Relaxed crystal structures

LiInHPO3 (C2), relaxed in r2SCAN+rVV10:
{"group": "C2", "cell": {"a": 14.997, "b": 4.918, "c": 5.313, "beta": 94.68}, "sites": [["Li", "4c", 0.251, 0, 0.1813], ["In", "4c", 0.0936, 0.0202, 0.6842], ["H", "4c", 0.0728, 0.5804, 0.1668], ["P", "4c", 0.1527, 0.4928, 0.3009], ["O", "4c", 0.1518, 0.1821, 0.3062], ["O", "4c", 0.1515, 0.6051, 0.5702], ["O", "4c", 0.2297, 0.6075, 0.1604]]}

LiTlHPO3 (P3), relaxed in r2SCAN+rVV10:
{"group": "P3", "cell": {"a": 5.367, "c": 4.237}, "sites": [["Li", "1c", "2/3", "1/3", 0], ["Tl", "1b", "1/3", "2/3", 0.6022], ["H", "1a", 0, 0, 0.3986], ["P", "1a", 0, 0, 0.0654], ["O", "3d", 0.2924, 0.2494, -0.0341]]}

Tl3(HPO3)(OH) (R3), relaxed in r2SCAN+rVV10:
{"group": "R3", "cell": {"a": 7.839, "c": 9.464}, "sites": [["Tl", "9b", 0.1689, -0.1544, 0.335], ["P", "3a", 0, 0, -0.0429], ["H", "3a", 0, 0, 0.1069], ["O", "9b", -0.1597, 0.0479, -0.0867], ["O", "3a", 0, 0, 0.6058], ["H", "3a", 0, 0, 0.5037]]}

LiTlHPO3 (P31c), relaxed in r2SCAN+rVV10:
{"group": "P31c", "cell": {"a": 5.417, "c": 8.02}, "sites": [["Tl", "2a", 0, 0, 0.805], ["Li", "2b", "1/3", "2/3", 1.0133], ["P", "2b", "1/3", "2/3", 0.5467], ["H", "2b", "1/3", "2/3", 0.7231], ["O", "6c", 0.9588, 0.576, -0.0051]]}

NaTlHPO3 (C2), relaxed in r2SCAN+rVV10:
{"group": "C2", "cell": {"a": 14.405, "b": 4.879, "c": 5.951, "beta": 87.52}, "sites": [["Na", "4c", 0.2425, 0, 0.1941], ["Tl", "4c", 0.082, 0.0302, 0.7581], ["H", "4c", 0.048, 0.6052, 0.2539], ["P", "4c", 0.1262, 0.4688, 0.3373], ["O", "4c", 0.1017, 0.1622, 0.3424], ["O", "4c", 0.1398, 0.5777, 0.574], ["O", "4c", 0.2078, 0.529, 0.1723]]}

SnHPO3·H2O (P1), relaxed in r2SCAN+rVV10:
{"group": "P1", "cell": {"a": 5.118, "b": 5.388, "c": 4.501, "alpha": 86.24, "beta": 89.39, "gamma": 124.09}, "sites": [["Sn", "1a", 0.3333, 0.6667, 0.73], ["P", "1a", -0.0112, -0.0483, 0.1202], ["H", "1a", -0.0481, -0.113, 0.4318], ["O", "1a", 0.2864, 0.2693, 0.0579], ["O", "1a", 0.6901, 0.9271, 0.0275], ["O", "1a", 0.0192, 0.7107, -0.0061], ["O", "1a", 0.6012, 0.2103, 0.5641], ["H", "1a", 0.5353, 0.2663, 0.3832], ["H", "1a", 0.5429, 0.2779, 0.7331]]}

TlH2PO3 (P1), relaxed in r2SCAN+rVV10:
{"group": "P1", "cell": {"a": 4.498, "b": 6.048, "c": 4.254, "alpha": 88.1, "beta": 110.8, "gamma": 116.69}, "sites": [["Tl", "1a", 0.337, 0.708, 0.6], ["P", "1a", 0.2016, 0.1658, 0.0729], ["H", "1a", 0.2345, 0.1935, 0.4121], ["O", "1a", 0.5721, 0.3781, 0.0773], ["O", "1a", 0.9058, 0.2271, -0.1432], ["O", "1a", 1.1442, 0.9075, -0.0223], ["H", "1a", 0.7134, 0.315, -0.0068]]}
